Relaxed crystal structures

AlPO4 (P6), relaxed in r2SCAN:
{"group": "P6", "cell": {"a": 13.793, "c": 8.402}, "sites": [["P", "6d", 0.4456, 0.3325, 0.078], ["P", "6d", 0.3311, 0.4632, 0.5776], ["Al", "6d", 0.447, 0.3353, 0.4522], ["Al", "6d", 0.3339, 0.465, 0.9533], ["O", "6d", 0.4176, 0.3385, 0.2521], ["O", "6d", 0.4156, 0.213, 0.0372], ["O", "6d", 0.3767, 0.3663, 0.9735], ["O", "6d", 0.5708, 0.4115, 0.0495], ["O", "6d", 0.3307, 0.4927, 0.7526], ["O", "6d", 0.2141, 0.4163, 0.5082], ["O", "6d", 0.3661, 0.3745, 0.5638], ["O", "6d", 0.4119, 0.5689, 0.4857]]}

AlPO4 (R-3), relaxed in r2SCAN:
{"group": "R-3", "cell": {"a": 20.885, "c": 5.042}, "sites": [["Al", "18f", 0.195, 0.2473, 0.2113], ["P", "18f", 0.0473, 0.246, 0.3029], ["O", "18f", 0.1032, 0.2256, 0.197], ["O", "18f", 0.2492, 0.3374, 0.3221], ["O", "18f", 0.2223, 0.2378, 0.8964], ["O", "18f", 0.206, 0.1898, 0.4341]]}

AlPO4 (P-1), relaxed in r2SCAN:
{"group": "P-1", "cell": {"a": 12.218, "b": 12.009, "c": 4.995, "alpha": 80.57, "beta": 83.57, "gamma": 117.26}, "sites": [["Al", "2i", 0.4488, 0.303, 0.9377], ["Al", "2i", 0.7048, 0.1435, 0.3451], ["Al", "2i", 0.8553, 0.5547, 0.4068], ["P", "2i", 0.2927, 0.4393, 0.073], ["P", "2i", 0.5498, 0.8484, 0.5065], ["P", "2i", 0.1459, 0.7048, 0.2768], ["O", "2i", 0.3272, 0.3379, 1.0104], ["O", "2i", 0.6546, 0.9824, 0.3457], ["O", "2i", 0.0111, 0.6632, 0.2418], ["O", "2i", 0.591, 0.4408, 0.9032], ["O", "2i", 0.5783, 0.1589, 0.4949], ["O", "2i", 0.8443, 0.4112, 0.5779], ["O", "2i", 0.4427, 0.2538, 0.6288], ["O", "2i", 0.7661, 0.2379, 1.0083], ["O", "2i", 0.7629, 0.5221, 0.1606], ["O", "2i", 0.4337, 0.1772, 0.1948], ["O", "2i", 0.8166, 0.195, 0.5495], ["O", "2i", 0.8035, 0.6178, 0.6518]]}

AlO(OH) (I4/m), relaxed in r2SCAN:
{"group": "I4/m", "cell": {"a": 9.931, "c": 2.856}, "sites": [["Al", "8h", 0.354, 0.1479, 0], ["O", "8h", 0.1593, 0.2097, 0], ["O", "8h", 0.5363, 0.1694, 0], ["H", "8h", 0.0811, 0.1534, 0]]}

AlO(OH) (Cm), relaxed in r2SCAN:
{"group": "Cm", "cell": {"a": 14.061, "b": 2.862, "c": 16.453, "beta": 96.25}, "sites": [["Al", "2a", 0.989, 0, 0.8722], ["Al", "2a", 0.0106, 0, 0.1272], ["Al", "2a", 0.4912, 0, 0.712], ["Al", "2a", 0.4928, 0, 0.2879], ["Al", "2a", 0.8179, 0, 0.6779], ["Al", "2a", 0.1629, 0, 0.332], ["Al", "2a", 0.3281, 0, 0.5254], ["Al", "2a", 0.6549, 0, 0.481], ["Al", "2a", 0.6468, 0, 0.0062], ["Al", "2a", 0.3552, 0, 0.9914], ["O", "2a", 0.0926, 0, 0.9521], ["O", "2a", 0.9087, 0, 0.0487], ["O", "2a", 0.4242, 0, 0.9054], ["O", "2a", 0.5815, 0, 0.0994], ["O", "2a", 0.5608, 0, 0.816], ["O", "2a", 0.4339, 0, 0.1812], ["O", "2a", 0.7679, 0, 0.9417], ["O", "2a", 0.234, 0, 0.0591], ["O", "2a", 0.9242, 0, 0.758], ["O", "2a", 0.0648, 0, 0.2458], ["O", "2a", 0.3897, 0, 0.6302], ["O", "2a", 0.5907, 0, 0.3738], ["O", "2a", 0.7533, 0, 0.5657], ["O", "2a", 0.2294, 0, 0.4356], ["O", "2a", 0.0626, 0, 0.6741], ["O", "2a", 0.9205, 0, 0.3254], ["O", "2a", 0.2518, 0, 0.718], ["O", "2a", 0.7291, 0, 0.2831], ["O", "2a", 0.898, 0, 0.4851], ["O", "2a", 0.0859, 0, 0.5181], ["H", "2a", 0.6291, 0, 0.8273], ["H", "2a", 0.369, 0, 0.1564], ["H", "2a", 0.7701, 0, 0.8833], ["H", "2a", 0.2274, 0, 0.1165], ["H", "2a", 0.0742, 0, 0.6162], ["H", "2a", 0.9023, 0, 0.4258], ["H", "2a", 0.1818, 0, 0.7053], ["H", "2a", 0.852, 0, 0.3056], ["H", "2a", 0.0154, 0, 0.5047], ["H", "2a", 0.7001, 0, 0.2268]]}

AlO(OH) (C2/m), relaxed in r2SCAN:
{"group": "C2/m", "cell": {"a": 14.222, "b": 2.853, "c": 9.526, "beta": 109.22}, "sites": [["Al", "4i", 0.9436, 0, 0.7789], ["Al", "4i", 0.331, 0, 0.4895], ["Al", "4i", 0.647, 0, 0.9862], ["O", "4i", 0.0821, 0, 0.8704], ["O", "4i", 0.4099, 0, 0.8688], ["O", "4i", 0.4591, 0, 0.6406], ["O", "4i", 0.7597, 0, 0.9026], ["O", "4i", 0.8077, 0, 0.6055], ["O", "4i", 0.8631, 0, 0.3828], ["H", "4i", 0.8725, 0, 0.2846], ["H", "4i", 0.5203, 0, 0.6184], ["H", "4i", 0.7554, 0, 0.7994]]}

AlO(OH) (C2/m), relaxed in PBEsol:
{"group": "C2/m", "cell": {"a": 14.21, "b": 2.856, "c": 9.429, "beta": 108.49}, "sites": [["Al", "4i", 0.9442, 0, 0.7772], ["Al", "4i", 0.3311, 0, 0.4872], ["Al", "4i", 0.6477, 0, 0.985], ["O", "4i", 0.0837, 0, 0.8659], ["O", "4i", 0.4119, 0, 0.8707], ["O", "4i", 0.4594, 0, 0.6384], ["O", "4i", 0.7612, 0, 0.9022], ["O", "4i", 0.8078, 0, 0.6068], ["O", "4i", 0.8634, 0, 0.3795], ["H", "4i", 0.8755, 0, 0.2784], ["H", "4i", 0.5218, 0, 0.6153], ["H", "4i", 0.7582, 0, 0.7968]]}

AlO(OH) (Pnma), relaxed in r2SCAN:
{"group": "Pnma", "cell": {"a": 9.447, "b": 2.86, "c": 8.884}, "sites": [["Al", "4c", 0.2972, 0.25, 0.1166], ["Al", "4c", 0.0168, 0.75, 0.1388], ["O", "4c", 0.4514, 0.25, 0.2454], ["O", "4c", 0.209, 0.75, 0.2286], ["O", "4c", 0.3574, 0.75, 0.9991], ["O", "4c", 0.1108, 0.25, 0.0239], ["H", "4c", 0.2283, 0.75, 0.3354], ["H", "4c", 0.4298, 0.75, 0.9204]]}
